Relaxed structures from a DFT study of a free-standing (11-20) film of 4 cation layers cut from α (corundum, R-3c) Ga2O3; indexed on a 5.0 × 5.0 × 13.4 Å cell, bare

They can include metastable forms, forms that only their symmetry keeps from distorting, and reference structures, such as a clean host or a free molecule. Many lattices were held, and may come from another functional. Learned potentials proposed many of the starting structures, and made any amorphous part.

A film (16 Ga and 24 O atoms), relaxed in r2SCAN+rVV10:
40
Lattice="5.3259 0 0 0.6492 7.2698 0 0 0 23.4" pbc="T T F"
O 4.724 3.463 7.007
O 3.12 6.314 6.992
O 5.39 0.746 7.105
Ga 3.61 0.457 7.648
Ga 3.724 4.683 7.843
Ga 0.731 2.53 7.854
Ga 1.477 6.446 7.951
O 1.716 4.41 8.311
O 2.468 1.678 8.465
O 5.025 6.324 8.713
O 5.444 1.949 9.547
O 3.846 4.326 9.75
O 2.363 6.579 9.689
Ga 1.608 1.084 10.343
Ga 1.94 4.675 10.273
Ga 4.034 2.611 10.511
Ga 4.362 6.151 10.48
O 3.53 0.718 11.093
O 2.139 2.901 11.088
O 0.548 5.388 11.371
O 3.219 5.451 11.976
O 0.879 0.715 12.15
O 4.795 2.904 12.236
Ga 1.37 2.574 12.849
Ga 4.334 0.998 12.856
Ga 1.746 6.191 12.926
Ga 4.64 4.677 13.007
O 1.225 4.31 13.628
O 5.172 6.536 13.624
O 2.852 1.789 13.769
O 0.185 1.781 14.542
O 2.482 6.506 14.702
O 3.904 4.363 14.777
Ga 1.776 1.061 15.334
Ga 3.929 2.502 15.35
Ga 1.827 4.603 15.43
Ga 4.587 6.268 15.449
O 3.481 0.683 16.123
O 2.221 2.889 16.109
O 0.564 5.458 16.408

A film (16 Ga and 24 O atoms), relaxed in r2SCAN+rVV10:
40
Lattice="5.3259 0 0 0.6492 7.2698 0 0 0 23.5" pbc="T T F"
O 3.15 5.452 6.995
O 0.797 0.716 7.291
O 4.852 2.918 7.291
Ga 4.432 4.621 7.966
Ga 1.868 6.284 7.966
Ga 4.414 1.094 8.067
Ga 1.235 2.54 8.067
O 1.194 4.382 8.669
O 5.103 6.524 8.671
O 2.824 1.818 8.877
O 5.487 1.818 9.633
O 3.835 4.345 9.777
O 2.463 6.56 9.777
Ga 1.927 4.707 10.449
Ga 4.371 6.198 10.449
Ga 1.649 1.026 10.542
Ga 3.999 2.609 10.542
O 3.537 0.716 11.217
O 2.112 2.919 11.217
O 5.812 5.452 11.459
O 3.149 5.453 12.041
O 0.874 0.716 12.283
O 4.775 2.919 12.283
Ga 4.312 1.026 12.958
Ga 1.336 2.609 12.958
Ga 4.59 4.707 13.051
Ga 1.708 6.198 13.051
O 1.172 4.345 13.723
O 5.126 6.56 13.723
O 2.824 1.818 13.867
O 5.487 1.818 14.623
O 3.857 4.382 14.83
O 2.441 6.524 14.83
Ga 1.75 1.095 15.433
Ga 3.898 2.541 15.433
Ga 1.767 4.621 15.534
Ga 4.529 6.284 15.534
O 3.46 0.717 16.209
O 2.189 2.919 16.209
O 5.811 5.453 16.505

A film (16 Ga and 24 O atoms), relaxed in r2SCAN+rVV10:
40
Lattice="5.3259 0 0 0.6492 7.2698 0 0 0 23.4" pbc="T T F"
O 3.202 5.473 6.992
O 0.778 0.696 7.273
O 4.844 2.902 7.288
Ga 1.899 6.287 7.944
Ga 1.226 2.518 8.044
Ga 4.463 4.62 7.975
Ga 4.399 1.078 8.066
O 1.197 4.388 8.612
O 5.1 6.531 8.708
O 2.804 1.801 8.857
O 5.471 1.812 9.629
O 3.844 4.331 9.772
O 2.466 6.556 9.774
Ga 1.932 4.701 10.388
Ga 1.625 1.02 10.542
Ga 4.365 6.217 10.478
Ga 3.987 2.595 10.551
O 2.085 2.929 11.159
O 3.495 0.741 11.252
O 0.513 5.473 11.423
O 3.167 5.413 12.029
O 0.821 0.742 12.305
O 4.756 2.924 12.313
Ga 1.326 2.636 12.884
Ga 1.654 6.175 12.919
Ga 4.225 1.108 13.06
Ga 4.557 4.697 13.127
O 1.137 4.349 13.648
O 4.979 6.603 13.711
O 2.732 1.972 13.852
O 2.314 6.346 14.687
O 5.081 1.699 14.938
O 4.333 4.433 15.088
Ga 3.344 2.549 15.547
Ga 4.092 6.465 15.45
Ga 1.016 4.706 15.555
Ga 0.899 0.479 15.754
O 2.678 0.766 16.297
O 2.015 3.486 16.391
O 5.735 6.336 16.408

A film (16 Ga and 24 O atoms), relaxed in r2SCAN+rVV10:
40
Lattice="5.3259 0 0 0.6492 7.2698 0 0 0 23.3" pbc="T T F"
O 4.678 3.484 6.998
O 3.068 6.331 6.984
O 5.326 0.756 7.083
Ga 3.547 0.476 7.638
Ga 0.664 2.524 7.839
Ga 3.68 4.704 7.838
Ga 1.42 6.463 7.937
O 1.665 4.444 8.29
O 2.393 1.697 8.435
O 4.969 6.36 8.72
O 5.371 1.951 9.541
O 3.804 4.341 9.74
O 2.32 6.606 9.684
Ga 1.89 4.696 10.227
Ga 1.54 1.103 10.343
Ga 3.978 2.627 10.522
Ga 4.302 6.194 10.493
O 2.065 2.933 11.035
O 3.437 0.763 11.121
O 0.51 5.436 11.333
O 3.173 5.436 11.967
O 0.775 0.763 12.179
O 4.728 2.933 12.265
Ga 1.315 2.627 12.778
Ga 1.639 6.194 12.807
Ga 4.204 1.103 12.957
Ga 4.554 4.696 13.073
O 1.141 4.341 13.56
O 4.983 6.606 13.616
O 2.708 1.951 13.759
O 2.307 6.36 14.58
O 5.056 1.697 14.865
O 4.329 4.445 15.01
Ga 4.083 6.463 15.363
Ga 3.328 2.524 15.461
Ga 1.017 4.704 15.462
Ga 0.885 0.476 15.662
O 2.663 0.756 16.217
O 2.016 3.484 16.302
O 5.731 6.331 16.316
